Relaxed structures: amorphous SiO2/HfO2 with an oxide layer of 75% Mg and 25% Sm

Each slab has the added oxide between SiO2 below and HfO2 above. Learned potentials melted, quenched and relaxed it. DFT then relaxed only its middle, for up to 12 steps.

A slab (Hf24Mg6O105Si24Sm2), relaxed in r2SCAN:
161
Lattice="10.5 0 0 0 10.5 0 0 0 28" pbc="T T F"
O 7.79 6.24 5.065
O 4.939 6.402 5.117
O 10.41 6.859 5.055
O 6.233 4.165 5.29
O 9.533 4.225 5.395
O 2.525 7.428 5.44
O 0.733 9.463 5.426
O 2.498 0.951 5.605
Si 6.339 5.727 5.62
Si 9.263 5.832 5.648
O 10.414 1.648 5.711
O 7.831 2.153 5.687
O 5.089 1.95 5.849
Si 0.988 7.881 5.775
Si 1.001 0.464 6.053
Si 9.294 2.764 6.121
Si 6.422 2.822 6.158
Si 3.802 6.824 6.232
Si 3.625 1.691 6.517
O 2.949 3.075 7.003
O 6.349 5.993 7.227
O 4.55 7.909 7.197
O 3.467 5.588 7.265
O 9.305 6.053 7.272
O 0.857 7.606 7.378
O 1.061 4.887 7.614
O 0.977 0.293 7.659
O 3.947 0.714 7.75
O 9.174 3.035 7.744
O 6.599 3.22 7.744
O 7.126 8.416 7.702
Si 2.572 4.368 7.878
Si 5.906 7.375 7.932
Si 0.24 6.236 8.008
O 9.079 9.995 8.39
O 6.504 0.295 8.495
Si 7.905 3.385 8.722
Si 7.565 9.588 8.721
Si 4.925 0.48 8.992
Si 0.146 10.271 8.957
O 7.858 4.848 9.44
O 2.562 4.065 9.458
O 5.725 7.133 9.523
O 0.159 6.285 9.604
O 1.353 9.345 9.615
O 4.211 9.647 9.62
O 4.736 1.706 10.041
O 8.268 2.393 9.98
O 10.273 0.669 10.239
O 7.451 9.017 10.242
Si 2.754 9.598 10.411
O 0.321 3.034 10.78
Si 1.768 3.765 10.848
Si 6.51 7.808 10.766
Si 9.563 1.963 10.876
Si 7.859 5.102 11.051
O 2.725 0.512 11.22
Si 0.153 6.153 11.229
Si 3.849 1.688 11.437
O 7.419 6.664 11.488
O 2.951 8.399 11.462
O 9.38 5.187 11.647
O 2.899 3.005 11.701
O 1.483 5.184 11.669
O 6.92 4.135 11.843
O 0.11 7.547 11.902
O 5.547 8.35 11.901
O 8.976 1.633 12.359
O 4.864 1.564 12.642
Si 4.104 8.178 12.582
O 3.732 6.84 13.349
Mg 0.003 8.61 13.422
Mg 2.686 5.279 13.62
Mg 7.896 6.522 13.644
Si 8.493 0.873 13.762
Sm 6.23 3.327 13.77
O 4.095 9.232 13.826
O 7.16 10.429 13.852
Mg 5.23 0.26 13.995
O 9.651 10.305 14.168
O 3.984 3.987 14.3
O 1.469 9.186 14.43
O 9.424 7.349 14.564
O 7.043 5.126 14.699
O 6.769 7.75 14.748
O 8.131 1.986 14.9
O 1.649 6.396 14.959
Hf 2.888 8.085 15.1
Mg 8.251 8.964 15.131
O 5.451 1.766 15.387
O 2.717 1.242 15.587
Hf 3.727 2.836 15.89
Hf 6.169 6.389 15.997
Sm 0.73 0.111 16.055
O 4.232 6.843 16.119
Hf 0.036 6.648 16.181
Hf 6.966 0.938 16.55
O 9.54 4.956 16.612
O 10.341 8.565 16.744
O 2.606 9.227 16.837
O 8.434 10.103 16.798
O 2.374 4.04 16.95
O 5.216 4.578 17.013
O 5.519 10.085 17.099
Mg 3.624 0.352 17.446
Hf 3.441 5.716 17.634
O 6.747 7.369 17.627
O 1.672 6.735 17.671
O 1.396 1.357 17.959
O 4.062 2.201 17.984
O 6.997 2.166 17.994
O 9.45 6.852 18.398
Hf 9.183 4.94 18.52
Hf 9.133 8.808 18.457
Hf 5.613 8.689 18.628
Hf 2.049 2.978 18.688
Hf 5.656 3.434 18.67
Hf 2.195 8.436 18.699
O 3.975 7.278 18.794
O 0.451 4.255 19.147
O 7.29 4.612 19.148
O 3.783 4.444 19.218
O 0.403 9.453 19.156
O 7.353 9.552 19.219
O 3.778 9.777 19.16
O 2.115 3.19 20.818
O 5.612 3.188 20.818
O 9.113 3.189 20.82
O 2.111 8.439 20.82
O 5.614 8.439 20.822
O 9.113 8.439 20.822
O 2.115 0.464 21.014
O 5.616 0.464 21.014
O 9.113 0.463 21.019
O 2.117 5.715 21.011
O 5.613 5.714 21.015
O 9.114 5.712 21.018
Hf 0.365 4.601 21.302
Hf 3.864 4.6 21.303
Hf 7.363 4.601 21.303
Hf 0.364 9.85 21.306
Hf 7.364 9.85 21.308
Hf 3.864 9.851 21.303
Hf 2.115 1.937 22.401
Hf 5.615 1.935 22.402
Hf 9.114 1.935 22.403
Hf 2.116 7.184 22.402
Hf 5.614 7.185 22.404
Hf 9.115 7.185 22.404
O 0.365 0.787 22.829
O 3.865 0.788 22.828
O 7.363 0.788 22.833
O 0.365 3.227 22.773
O 3.864 3.228 22.775
O 7.36 3.227 22.774
O 0.367 6.035 22.827
O 3.865 6.037 22.831
O 7.362 6.038 22.828
O 0.364 8.475 22.776
O 3.86 8.478 22.773
O 7.364 8.477 22.779

A slab (Hf24Mg6O105Si24Sm2), relaxed in r2SCAN:
161
Lattice="10.5 0 0 0 10.5 0 0 0 28" pbc="T T F"
O 7.074 5.351 5.03
O 8.519 3.264 5.101
O 4.987 6.878 5.19
O 9.658 9.838 5.222
O 0.181 1.954 5.37
O 0.359 4.674 5.382
O 10.15 7.222 5.393
O 5.812 2.971 5.468
O 3.707 4.437 5.505
O 2.232 6.563 5.46
O 7.643 7.976 5.471
Si 7.146 3.866 5.699
Si 6.57 6.749 5.681
Si 9.993 3.36 5.793
Si 3.713 6.039 5.853
Si 9.18 8.419 5.897
Si 0.029 0.477 6.021
Si 0.732 6.16 5.961
O 3.584 1.677 6.113
Si 4.358 3.107 6.202
O 1.559 10.446 6.229
Si 2.772 0.63 7.072
O 7.267 3.893 7.323
O 6.54 6.491 7.269
O 9.819 3.483 7.404
O 9.779 0.637 7.466
O 3.912 6.239 7.457
O 9.44 8.628 7.516
O 0.684 6.24 7.591
O 3.672 9.899 7.673
O 4.418 3.445 7.772
O 2.139 1.494 8.3
Si 8.556 4.02 8.278
Si 5.299 6.483 8.281
Si 9.726 9.904 8.542
O 8.817 5.601 8.601
O 5.207 7.974 8.887
Si 4.076 9.153 9.083
Si 4.426 3.878 9.314
O 5.416 5.232 9.342
Sm 1.851 6.456 9.411
O 0.563 10.21 9.478
O 2.779 8.419 9.634
Si 1.467 1.066 9.697
O 8.629 3.2 9.676
O 8.534 9.829 9.654
O 3.07 4.495 9.973
O 4.768 10.328 9.984
O 4.788 2.545 10.178
Si 9.141 5.947 10.151
O 9.547 7.509 10.225
O 0.435 2.178 10.319
O 0.039 4.948 10.374
Si 9.94 3.423 10.642
O 2.626 1.007 10.813
Si 4.294 1.115 10.871
Si 8.535 8.68 10.855
O 7.008 8.183 11.183
O 8.181 5.539 11.314
O 2.555 6.577 11.84
Mg 3.432 4.834 11.885
O 9.221 9.258 12.143
O 9.537 3.211 12.179
Sm 9.655 0.849 12.42
O 4.801 1.028 12.368
O 4.51 8.343 12.524
Si 6.167 7.956 12.566
Mg 8.446 4.628 12.922
Si 3.023 7.657 12.931
O 4.554 3.917 13.088
O 6.161 6.455 13.078
O 2.135 8.966 13.301
O 6.626 9.146 13.585
Mg 4.647 10.038 13.7
O 0.585 0.651 13.972
O 8.333 0.861 14.144
Mg 4.534 2.084 14.204
O 3.187 6.746 14.294
Hf 5.713 4.92 14.364
Si 1.837 10.208 14.395
O 3.16 0.586 14.455
O 7.651 4.593 14.639
Si 7.194 10.318 14.672
O 5.797 0.569 14.936
O 4.951 3.474 15.642
Mg 9.859 0.412 15.724
O 5.204 6.188 15.815
Si 3.827 7.033 15.782
O 8.035 9.537 15.81
O 1.198 9.573 15.755
O 4.076 8.617 15.893
Mg 8.155 5.168 16.506
O 10.416 2.042 16.982
O 3.031 6.178 16.956
O 9.971 5.116 17.244
O 8.212 7.007 17.314
O 2.952 0.462 17.441
Hf 4.617 4.342 17.399
O 6.43 0.245 17.547
O 2.73 3.397 17.567
O 6.524 4.882 17.605
Hf 4.656 9.723 17.599
O 9.844 10.056 17.648
Hf 0.786 3.706 17.733
Hf 1.405 9.486 17.777
Hf 7.885 9.123 17.859
O 5.953 8.246 18.125
O 0.839 7.686 18.431
O 3.184 8.54 18.486
O 8.248 2.498 18.711
O 4.866 2.75 18.708
Hf 9.696 6.5 18.838
Hf 9.822 1.26 18.902
Hf 6.662 6.475 18.905
Hf 6.557 1.583 19.02
Hf 2.973 1.726 18.979
Hf 2.669 6.683 18.952
O 4.544 5.682 19.205
O 0.975 2.57 19.319
O 1.144 5.308 19.33
O 1.222 0.109 19.418
O 4.603 0.261 19.437
O 8.097 0.068 19.46
O 8.215 5.277 19.514
O 8.278 7.908 19.464
O 2.895 1.284 21.067
O 6.401 1.281 21.067
O 9.898 1.284 21.07
O 2.895 6.535 21.069
O 6.4 6.531 21.064
O 9.901 6.532 21.064
O 2.899 4.005 21.263
O 6.399 4.004 21.257
O 9.899 4.004 21.266
O 2.898 9.256 21.266
O 6.399 9.253 21.26
O 9.898 9.255 21.261
Hf 4.649 5.119 21.548
Hf 8.149 5.118 21.547
Hf 4.649 10.369 21.549
Hf 1.149 5.12 21.552
Hf 1.147 10.371 21.552
Hf 8.149 10.37 21.551
Hf 6.398 2.533 22.65
Hf 6.399 7.781 22.65
Hf 9.898 7.782 22.65
Hf 2.898 2.532 22.652
Hf 9.898 2.533 22.656
Hf 2.897 7.783 22.654
O 1.148 1.238 23.027
O 4.648 1.236 23.021
O 8.149 1.238 23.026
O 1.146 6.488 23.027
O 4.65 6.485 23.022
O 8.15 6.487 23.02
O 1.149 3.681 23.08
O 4.649 3.678 23.075
O 8.145 3.681 23.077
O 1.145 8.93 23.078
O 4.649 8.928 23.076
O 8.147 8.929 23.077

A slab (Hf24Mg6O105Si24Sm2), relaxed in r2SCAN:
161
Lattice="10.5 0 0 0 10.5 0 0 0 28" pbc="T T F"
O 1.726 0.815 5.096
O 8.563 4.352 5.149
O 8.873 7.211 5.229
O 9.904 9.843 5.217
O 4.494 1.259 5.294
O 7.326 1.817 5.419
O 9.898 2.016 5.454
O 2.766 3.223 5.477
O 5.592 3.574 5.701
Si 0.227 0.651 5.758
Si 2.967 1.622 5.788
Si 8.563 2.838 5.835
Si 8.208 5.837 5.805
O 6.58 5.995 5.758
Si 5.797 2.002 5.962
O 1.761 5.754 5.981
Si 9.53 8.482 6.044
Si 2.728 4.519 6.43
Si 5.654 4.928 6.566
O 0.451 7.987 6.598
O 4.114 5.325 6.692
Si 1.43 6.865 7.132
O 8.553 8.902 7.257
O 0.432 0.506 7.373
O 2.876 1.287 7.382
O 8.455 3.114 7.449
O 8.64 5.703 7.376
O 5.712 1.647 7.533
O 2.188 3.916 7.845
O 2.737 7.598 7.763
O 6.353 4.644 8.012
O 4.356 9.774 8.021
Si 7.969 4.474 8.223
Si 1.719 0.686 8.357
O 0.811 6.047 8.384
Si 5.395 0.427 8.554
Si 3.349 8.721 8.703
O 6.681 10.021 8.675
Si 8.082 9.222 8.755
Si 1.473 4.744 9.057
O 2.065 9.708 9.083
O 0.182 3.854 9.428
O 9.32 9.977 9.442
O 1.288 1.476 9.674
O 8.172 4.339 9.803
O 7.845 7.93 9.795
O 4.017 7.941 9.949
O 4.972 1.003 10.01
O 2.358 5.227 10.26
Si 9.521 3.845 10.527
Sm 0.235 9.202 10.874
O 9.544 2.297 11.037
Si 0.614 1.808 11.118
O 4.601 3.483 11.059
Si 4.888 1.958 11.335
Si 7.621 8.104 11.413
Si 4.435 8.07 11.505
O 9.862 4.828 11.728
O 6.036 8.38 11.658
O 1.508 2.862 11.889
O 0.302 7.31 11.98
O 8.452 9.358 12.014
O 0.703 0.497 12.096
O 6.379 1.929 12.137
Sm 3.028 4.461 12.115
O 8.171 6.779 12.233
O 3.51 9.12 12.218
O 3.866 1.344 12.431
O 4.311 6.655 12.394
Si 9.731 6.251 12.459
Mg 7.567 0.326 12.904
Mg 2.077 1.443 13.288
Mg 4.376 10.277 13.432
O 7.093 4.347 13.494
Si 6.642 2.813 13.559
O 9.878 5.818 14.043
Si 4.59 6.611 14.025
O 7.723 1.804 14.217
O 6.135 10.09 14.203
O 2.21 3.096 14.365
O 4 5.166 14.364
O 5.31 2.684 14.55
O 6.087 6.774 14.561
O 3.792 7.851 14.752
Hf 7.914 5.553 14.856
O 2.959 10.468 14.939
O 8.349 7.532 15.229
Mg 6.707 8.555 15.207
Mg 6.341 1.08 15.449
Hf 3.601 3.552 15.523
Mg 0.449 4.762 15.478
O 1.288 8.505 15.494
Si 2.832 8.913 15.489
O 9.081 4.02 15.721
Hf 9.938 8.174 16.124
O 9.03 9.981 16.182
O 2.321 4.934 16.469
O 1.414 2.062 16.848
O 7.107 5.241 16.833
O 10.4 6.258 16.787
O 4.106 2.047 16.906
O 3.398 9.134 17.037
O 6.743 2.057 17.056
O 6.485 9.373 17.066
Hf 2.762 0.629 17.331
Hf 8.225 3.416 17.379
Hf 8.331 10.098 17.97
O 9.191 1.561 18.063
O 4.384 6.945 18.221
O 9.384 8.261 18.156
O 4.492 4.26 18.251
Hf 2.831 5.484 18.257
Hf 5.43 2.109 18.536
Hf 0.484 2.373 18.544
O 9.69 4.257 18.509
Hf 5.998 5.671 18.482
Hf 5.163 8.948 18.502
O 4.309 0.347 18.71
Hf 10.126 6.326 18.704
O 1.508 6.946 18.928
O 1.581 0.663 18.982
O 6.82 0.432 19.102
O 6.888 3.826 19.05
O 1.764 3.963 19.082
O 6.743 7.493 19.061
O 0.316 2.183 20.675
O 5.566 2.183 20.681
O 0.314 5.684 20.677
O 5.564 5.685 20.682
O 0.314 9.182 20.676
O 5.563 9.184 20.682
O 2.845 2.183 20.875
O 8.093 2.184 20.879
O 2.843 5.683 20.876
O 8.091 5.686 20.88
O 2.842 9.184 20.876
O 8.091 9.184 20.879
Hf 1.731 0.434 21.16
Hf 6.98 0.435 21.167
Hf 1.732 3.932 21.16
Hf 6.982 3.934 21.166
Hf 1.73 7.433 21.16
Hf 6.978 7.435 21.169
Hf 4.317 2.182 22.266
Hf 9.569 2.183 22.263
Hf 4.314 5.682 22.266
Hf 9.567 5.684 22.263
Hf 4.314 9.183 22.267
Hf 9.567 9.183 22.263
O 0.362 0.434 22.631
O 5.611 0.433 22.639
O 0.363 3.931 22.631
O 5.611 3.933 22.636
O 0.362 7.434 22.634
O 5.61 7.433 22.641
O 3.17 0.434 22.689
O 8.422 0.434 22.692
O 3.171 3.933 22.69
O 8.423 3.936 22.691
O 3.169 7.433 22.688
O 8.422 7.435 22.692

A slab (Hf24Mg6O105Si24Sm2), relaxed in r2SCAN:
161
Lattice="10.5 0 0 0 10.5 0 0 0 28" pbc="T T F"
O 0.976 9.902 5.143
O 9.453 1.031 5.151
O 2.692 1.472 5.164
O 9.105 8.671 5.35
O 3.424 9.337 5.336
O 3.265 4.152 5.386
O 4.354 6.725 5.409
O 8.498 3.562 5.533
Si 9.963 10.041 5.663
O 0.69 3.065 5.782
O 5.934 4.643 5.821
Si 2.359 10.477 5.758
Si 9.647 2.476 5.946
Si 2.338 2.895 5.914
O 8.193 6.123 5.877
Si 4.397 5.188 6.024
Si 4.208 8.184 6.156
Si 7.524 4.675 6.261
O 5.645 8.907 6.435
Si 8.807 7.499 6.483
O 10.143 7.243 7.346
O 9.979 10.101 7.285
O 2.252 0.192 7.39
O 9.347 2.107 7.509
O 2.799 2.696 7.47
O 3.351 7.867 7.509
O 7.481 0.161 7.637
O 3.961 5.355 7.592
O 7.769 8.031 7.59
Si 6.704 9.219 7.62
O 7.533 4.379 7.847
Si 9.003 0.622 8.066
Si 2.952 1.328 8.335
Si 3.072 6.487 8.345
O 1.5 6.109 8.478
O 4.458 0.77 8.599
Si 0.183 6.942 8.769
O 5.923 9.154 9.042
O 9.494 6.115 9.449
Si 7.308 4.133 9.485
O 9.196 0.533 9.671
O 2.095 1.466 9.714
O 0.444 8.25 9.66
Si 4.785 10.101 9.68
O 5.749 3.913 9.819
O 3.677 6.663 9.843
O 8.041 2.76 9.962
O 3.464 9.247 10.026
O 7.724 5.212 10.727
Si 8.611 1.529 10.81
O 0.995 3.684 10.821
Si 8.752 6.512 10.828
Si 2.183 2.553 10.9
Si 3.49 7.876 10.914
O 5.217 0.309 11.03
O 3.671 3.023 10.963
O 7.799 7.757 11.18
Si 5.113 3.652 11.319
Si 0.57 8.182 11.281
O 2.057 7.744 11.636
O 7.643 0.569 11.766
O 10.114 6.87 11.773
O 10.494 9.559 11.847
O 9.687 2.013 11.911
O 5.984 2.52 12.122
O 4.593 7.993 12.062
Si 0.302 3.177 12.231
O 4.977 4.907 12.237
Mg 8.565 9.266 12.226
Si 6.046 0.913 12.266
O 1.623 2.049 12.423
Sm 6.272 6.551 12.701
Mg 0.72 0.406 13.161
O 10.411 4.133 13.367
O 5.604 0.252 13.627
Mg 10.156 5.976 13.801
O 8.202 6.384 13.75
O 1.987 9.598 13.835
O 9.131 9.007 14.036
Sm 4.103 9.025 14.148
O 1.489 6.849 14.265
O 6.09 7.828 14.616
O 2.797 4.477 14.702
Hf 0.516 8.783 14.974
O 0.195 0.382 15.137
Si 2.511 5.968 15.191
Hf 8.053 7.779 15.249
O 3.799 6.967 15.328
Mg 2.89 2.757 15.394
O 9.98 6.936 15.553
O 4.188 9.347 16.516
O 4.184 2.028 16.64
O 7.255 6.434 16.619
O 1.584 2.274 16.764
O 1.852 5.74 16.773
Hf 5.318 7.329 16.776
O 1.452 8.824 16.772
O 9.419 8.924 16.789
O 6.753 9.184 16.798
O 6.708 1.975 16.895
Hf 0.118 0.741 17.102
Hf 5.435 0.37 17.201
O 4.813 5.413 17.179
O 9.576 2.474 17.29
Mg 0.433 3.903 17.295
Mg 5.487 3.576 17.35
Hf 0.092 7.149 17.519
O 9.692 5.305 17.708
O 3.96 7.458 18.35
Hf 2.812 9.107 18.299
Hf 7.982 2.037 18.394
Hf 2.876 2.128 18.417
Hf 7.904 5.805 18.431
Hf 8.048 9.116 18.396
O 9.165 0.334 18.502
Hf 3.153 5.489 18.465
O 3.997 0.338 18.623
O 1.442 0.4 18.705
O 7.037 3.928 18.747
O 4.088 3.676 18.76
O 6.674 0.339 18.875
O 1.582 3.917 18.876
O 1.523 7.396 18.928
O 6.619 7.434 18.871
O 9.161 7.457 18.867
O 2.647 2.147 20.529
O 7.898 2.146 20.531
O 2.647 5.641 20.527
O 7.896 5.643 20.532
O 2.645 9.146 20.524
O 7.895 9.144 20.53
O 0.119 2.15 20.725
O 5.369 2.142 20.719
O 0.117 5.645 20.723
O 5.368 5.639 20.724
O 0.117 9.146 20.725
O 5.367 9.14 20.721
Hf 1.233 0.397 21.011
Hf 6.484 0.392 21.011
Hf 1.237 3.897 21.013
Hf 6.487 3.891 21.012
Hf 1.232 7.395 21.008
Hf 6.483 7.391 21.012
Hf 3.901 2.141 22.112
Hf 9.15 2.146 22.116
Hf 3.898 5.638 22.113
Hf 9.149 5.643 22.116
Hf 3.896 9.14 22.11
Hf 9.146 9.144 22.115
O 2.603 0.392 22.484
O 5.045 0.391 22.534
O 7.853 0.395 22.487
O 10.294 0.396 22.536
O 2.606 3.895 22.488
O 5.048 3.888 22.537
O 7.855 3.894 22.488
O 10.298 3.897 22.541
O 2.602 7.396 22.48
O 5.043 7.389 22.536
O 7.851 7.397 22.487
O 10.294 7.393 22.537

A slab (Hf24Mg6O105Si24Sm2), relaxed in r2SCAN:
161
Lattice="10.5 0 0 0 10.5 0 0 0 28" pbc="T T F"
O 9.097 1.572 5.06
O 8.231 4.339 5.149
O 7.171 6.848 5.15
O 8.261 9.441 5.206
O 0.413 10.182 5.449
Si 9.341 0.075 5.711
O 5.529 4.785 5.82
Si 7.1 5.345 5.83
Si 7.196 8.347 5.838
O 3.192 10.084 5.801
Si 8.939 3.014 5.852
O 5.653 8.899 5.856
O 5.599 0.946 6.034
O 2.897 3.779 6.273
O 10.487 3.394 6.363
Si 4.717 10.113 6.421
Si 1.708 10.411 6.433
O 1.726 1.472 6.872
O 7.702 2.66 6.876
Si 1.526 3.075 6.937
Si 4.393 4.19 6.879
Si 6.295 1.896 7.173
O 9.164 0.213 7.329
O 7.541 5.536 7.39
O 7.702 8.119 7.367
O 5.116 2.912 7.575
O 1.435 9.415 7.689
O 3.2 7.55 7.976
O 4.487 10.1 8.03
O 4.138 5.215 8.112
Si 7.386 6.855 8.334
O 6.744 0.899 8.364
O 1.603 3.578 8.47
Si 8.28 0.438 8.649
Si 2.009 8.372 8.748
Si 4.289 6.644 8.753
O 5.848 6.997 8.833
O 0.76 7.487 9.255
O 8.558 6.824 9.482
O 8.804 1.648 9.585
O 8.068 9.628 9.623
Si 4.143 10.14 9.627
O 10.437 5.085 9.935
O 2.822 9.203 9.891
Si 1.096 3.946 9.97
Si 10.091 6.678 10.104
O 3.876 6.674 10.295
O 3.798 1.038 10.37
O 5.457 9.492 10.36
O 6.614 2.95 10.678
O 0.658 2.632 10.763
O 2.311 4.596 10.836
Si 7.943 2.032 10.907
Si 7.006 9.648 10.869
Si 3.527 5.506 11.357
O 7.343 0.618 11.588
O 4.864 4.646 11.563
O 10.276 7.179 11.642
O 8.821 2.838 11.923
Si 3.669 1.116 12.038
Si 5.753 3.383 11.99
O 0.024 0.398 12.145
O 7.091 8.649 12.107
Si 0.673 1.839 12.2
O 4.842 2.155 12.49
O 2.294 1.819 12.551
O 3.13 6.377 12.614
Mg 0.019 9.087 12.736
O 3.85 10.168 12.651
Mg 1.166 6.415 12.948
Sm 4.777 8.212 12.884
O 6.639 3.785 13.31
O 0.187 2.772 13.51
Mg 7.587 10.316 13.608
Hf 8.68 3.377 13.841
O 1.349 8.18 13.821
Mg 8.147 7.155 14.044
O 6.257 6.729 14.105
O 9.057 8.992 14.118
O 9.117 5.392 14.24
O 7.941 1.573 14.528
O 5.999 9.474 14.522
O 1.519 5.599 14.717
Mg 5.61 3.588 14.987
O 3.849 2.8 15.141
Sm 1.702 3.367 15.077
O 3.99 7.288 15.057
Si 5.439 6.694 15.476
Hf 2.003 7.485 15.503
O 8.882 3.481 15.937
O 8.376 7.264 16.133
Hf 9.544 9.128 16.114
Si 5.994 9.503 16.131
O 5.548 5.231 16.181
Hf 9.64 5.422 16.311
O 9.823 0.594 16.439
O 1.013 9.134 16.434
Hf 8.07 1.712 16.63
O 6.072 2.563 16.614
O 5.874 7.836 16.65
O 7.467 10.057 16.595
O 0.458 6.866 16.721
O 4.771 10.347 16.725
O 2.024 1.576 16.765
Hf 4.031 1.697 16.753
O 0.907 4.298 16.997
O 2.942 7.971 17.706
O 8.583 5.512 18.03
Hf 0.536 1.121 18.089
O 3.848 3.178 18.123
Hf 5.518 4.325 18.155
Hf 7.684 7.501 18.166
O 9.4 8.525 18.167
O 9.226 2.128 18.267
Hf 0.976 8.03 18.364
O 3.896 5.653 18.546
Hf 2.159 4.42 18.599
Hf 4.51 7.601 18.88
O 6.178 8.826 18.872
O 6.226 6.204 19.031
O 1.249 2.692 19.15
O 6.668 3.072 19.082
Mg 8.597 3.794 19.069
O 1.075 9.911 19.074
O 1.202 6.135 19.159
O 2.611 0.875 20.746
O 2.613 4.379 20.747
O 7.863 0.883 20.753
O 7.863 4.373 20.753
O 2.612 7.877 20.751
O 7.862 7.878 20.752
O 0.084 0.877 20.942
O 5.335 0.879 20.942
O 0.085 4.379 20.944
O 5.335 4.377 20.945
O 0.084 7.878 20.945
O 5.336 7.877 20.946
Hf 1.199 2.628 21.228
Hf 6.452 2.628 21.238
Hf 1.2 6.129 21.233
Hf 6.449 6.127 21.235
Hf 1.2 9.628 21.232
Hf 6.449 9.629 21.233
Hf 3.863 0.876 22.331
Hf 9.115 0.877 22.336
Hf 3.863 4.375 22.334
Hf 9.115 4.376 22.337
Hf 3.864 7.876 22.335
Hf 9.114 7.877 22.336
O 2.569 2.628 22.701
O 7.82 2.631 22.715
O 2.569 6.128 22.709
O 7.82 6.129 22.708
O 2.569 9.631 22.706
O 7.82 9.631 22.706
O 5.01 2.625 22.76
O 10.263 2.626 22.757
O 5.011 6.126 22.76
O 10.261 6.127 22.759
O 5.01 9.627 22.757
O 10.261 9.628 22.759

A slab (Hf24Mg6O105Si24Sm2), relaxed in r2SCAN:
161
Lattice="10.5 0 0 0 10.5 0 0 0 29" pbc="T T F"
O 8.244 7.063 5.446
O 8.393 4.509 5.456
O 7.973 9.884 5.531
O 0.347 5.81 5.667
O 7.394 2.097 5.798
O 5.726 4.216 5.931
O 3.001 4.612 5.96
Si 9.213 5.822 5.982
O 9.852 1.128 6.134
Si 7.237 3.66 6.235
Si 8.248 0.815 6.307
Si 8.273 8.459 6.288
O 0.649 3.451 6.378
Si 1.443 4.853 6.471
O 4.195 2.248 6.567
Si 4.308 3.884 6.654
O 9.821 8.393 6.724
Si 0.405 1.994 7.015
O 1.873 1.411 7.265
O 1.326 9.439 7.534
O 9.158 5.789 7.609
Si 3.43 1.327 7.655
O 7.431 8.527 7.703
O 7.485 3.846 7.848
O 3.8 10.243 7.759
O 7.784 0.582 7.861
O 1.698 5.361 8.001
Si 0.031 8.687 8.127
O 4.382 4.26 8.258
O 3.086 7.684 8.322
O 10.147 2.132 8.41
Si 2.68 9.255 8.382
Si 8.338 4.94 8.706
Si 7.905 9.722 8.741
Si 1.965 6.646 8.94
O 0.535 7.417 8.997
O 3.798 1.893 9.127
O 9.495 9.501 9.071
Si 4.424 3.307 9.607
O 7.47 5.887 9.744
O 9.34 4.173 9.789
Si 9.903 2.629 9.913
O 2.376 9.568 9.939
O 7.016 9.944 10.028
O 5.89 3.207 10.236
O 2.463 6.296 10.383
O 0.844 2.52 10.69
O 8.887 1.732 10.794
O 3.353 3.706 10.759
Si 7.307 6.46 11.277
O 6.562 7.891 11.423
Si 1.989 3.345 11.533
Si 2.383 9.384 11.558
Si 7.128 9.402 11.555
O 1.32 4.798 11.794
Mg 9.988 0.433 11.855
Sm 6.947 2.62 12.011
Si 2.216 6.357 11.985
O 8.747 6.583 11.989
O 3.467 10.498 12.036
O 6.208 5.516 12.122
O 2.882 7.945 12.128
O 8.614 9.512 12.111
O 0.869 9.592 12.072
Mg 10.03 5.214 12.289
O 6.131 10.385 12.379
Mg 9.99 8.204 12.806
O 9.027 3.673 12.878
O 3.489 5.687 12.884
Si 4.699 0.414 12.976
O 4.976 2.009 13.028
O 2.217 2.686 12.968
O 0.924 6.716 13.047
Si 5.066 5.819 13.276
O 10.237 1.277 13.616
Si 9.287 2.517 13.986
O 7.77 1.924 14.314
O 5.34 4.582 14.339
O 5.29 7.065 14.318
Sm 3.583 3.014 14.533
O 4.334 10.444 14.483
Mg 2.131 6.79 14.648
O 9.986 8.699 14.702
Mg 0.214 10.489 15.085
O 9.66 3.112 15.441
O 6.752 9.243 15.388
O 2.615 5.071 15.5
O 8.007 6.556 15.667
Hf 4.844 8.905 15.681
O 2.882 8.093 15.831
Hf 6.146 5.778 15.877
Hf 8.477 8.661 16.037
Mg 9.138 4.951 16.074
O 9.142 0.207 16.353
Hf 8.108 1.85 16.377
O 7.384 4.119 16.408
O 2.121 2.728 16.462
O 1.593 0.004 16.561
Si 1.898 4.34 16.733
O 0.365 4.777 16.966
O 5.435 7.293 16.99
O 6.429 1.259 17.211
O 5.228 4.55 17.429
O 0.223 7.852 17.479
Hf 1.963 8.679 17.546
O 4.386 9.754 17.575
Hf 1.922 1.305 18.042
O 8.109 8.382 17.994
O 8.708 2.854 18.241
O 2.504 4.569 18.239
Hf 7.175 4.18 18.435
O 8.73 5.436 18.37
O 3.714 1.958 18.645
Hf 5.38 0.705 18.721
Hf 10.369 4.117 18.909
Hf 9.386 7.272 18.927
O 3.105 7.644 18.877
Hf 5.04 7.834 18.924
Hf 4.207 4.029 19.026
O 1.479 10.103 19.172
O 0.988 2.49 19.346
O 5.988 2.747 19.398
O 5.79 5.909 19.393
O 0.504 5.89 19.583
O 5.991 9.543 19.685
O 8.096 6.947 20.53
O 10.343 8.054 20.633
O 9.847 3.857 20.882
O 4.725 4.326 21.012
O 7.356 0.945 21.121
O 10.063 1.049 21.149
O 7.253 4.392 21.131
O 4.793 7.796 21.136
Hf 0.65 9.856 21.086
O 4.742 0.947 21.172
Hf 1.301 6.415 21.337
O 1.971 4.419 21.355
Hf 6.233 2.673 21.508
Hf 6.339 6.206 21.538
Hf 0.9 2.617 21.614
O 2.043 0.76 21.679
O 2.064 8.364 21.885
Hf 6.139 9.886 21.85
Hf 8.914 7.628 22.209
O 6.938 8.155 22.339
Hf 8.825 4.32 22.533
O 10.217 6.052 22.545
O 9.653 9.527 22.648
Hf 8.693 1.006 22.686
Hf 3.519 4.422 22.657
Hf 3.618 1.142 22.818
Hf 3.759 7.769 22.794
O 4.866 2.743 23.048
O 7.586 2.759 23.016
O 7.787 5.994 23.035
O 4.944 6.034 23.057
O 2.489 6.178 23.099
O 10.062 2.676 23.167
O 2.388 2.752 23.22
O 4.32 9.724 23.243
O 7.077 0.063 23.425
